Cubic InMn4NiSe8 from first principles

InMn4NiSe8 was modelled from InCr4NiSe8 (F-43m; itself a constructed crystal) by replacing Cr by Mn.

Method
The geometry is from PBEsol (our DFT code, 420 eV cutoff) under symmetry constraints. Single-point runs followed with optB88-vdW (VASP). Values from the machine-learned potential PET-OMat-S follow a separate relaxation.

Computing times, on virtual CPUs of a shared AMD EPYC server
Method | k-points | One run
PBEsol (our DFT code) | 5×5×5 | 1.9 min on 1 CPU
optB88-vdW (VASP) | 5×5×5 | not given
r2SCAN (our DFT code) | 5×5×5 | 1.9 min on 1 CPU
HSE12 (VASP) | 3×3×3 | not given
HSE06 (VASP) | 3×3×3 | not given
PET-OMat-S | n/a | under 1 s on 1 CPU
PBEsol+DMFT (w2dynamics) | 6×6×6 | not given
One run is the wall time to compute the 14-atom cell from scratch, at fixed geometry with those k-points, plus any analysis of its bands, orbitals and charges, which differs between methods. DMFT's k-points and times are for primitive cells, which can have fewer atoms, and one run covers its bands and all the iterations of its loop.

The formation energy's elemental references include antiferromagnetic fcc Mn. Bulk InMn4NiSe8 was computed with parallel spins. At its relaxed geometry under PBEsol, one antiparallel start ends within 15 meV per magnetic atom, so the true order is left open.

Structure
The crystal is cubic (F-43m). Its primitive cell in fractional coordinates:
a, b, c = 7.384, 7.384, 7.384 Å; α, β, γ = 60°, 60°, 60°
Mn 0.3678 0.8966 0.3678
Mn 0.3678 0.3678 0.8966
Mn 0.3678 0.3678 0.3678
Mn 0.8966 0.3678 0.3678
Ni 0 0 0
Se 0.6088 0.1736 0.6088
Se 0.6088 0.6088 0.1736
Se 0.6088 0.6088 0.6088
Se 0.1736 0.6088 0.6088
Se 0.1286 0.6141 0.1286
Se 0.1286 0.1286 0.6141
Se 0.1286 0.1286 0.1286
Se 0.6141 0.1286 0.1286
In 0.75 0.75 0.75

Properties
Formation energy (eV/atom): PBEsol gives −0.379, PET-OMat-S gives −0.438
Spin moment per atom (μB): PBEsol gives 0.98, optB88-vdW gives 0.95
Volume per atom (Å³): PBEsol gives 20.33, PET-OMat-S gives 21.85
Bulk modulus (GPa): PBEsol gives 51, PET-OMat-S gives 58

It has no band gap in PBEsol. The hybrid HSE12 in our DFT code has no result, as its electronic state failed the program's own checks. The hybrid HSE06 in our DFT code has no result, as its electronic state failed the program's own checks. Dynamical mean-field theory (PBEsol+DMFT in w2dynamics; U = 6 eV and J = 0.76 eV on Mn d; U = 8.5 eV and J = 0.93 eV on Ni d; a static U of 3 eV on Se p) describes the paramagnet at 600 K. Such results depend on U and J, and some true Mott insulators stay metals. The paramagnet is a bad metal, in which d electrons of Mn scatter too strongly to form quasiparticles, so it has no mass enhancement. It has unscreened d moments of up to 3.7 μB.

Stability
At 0 K, PBEsol finds no imaginary vibration at the zone centre.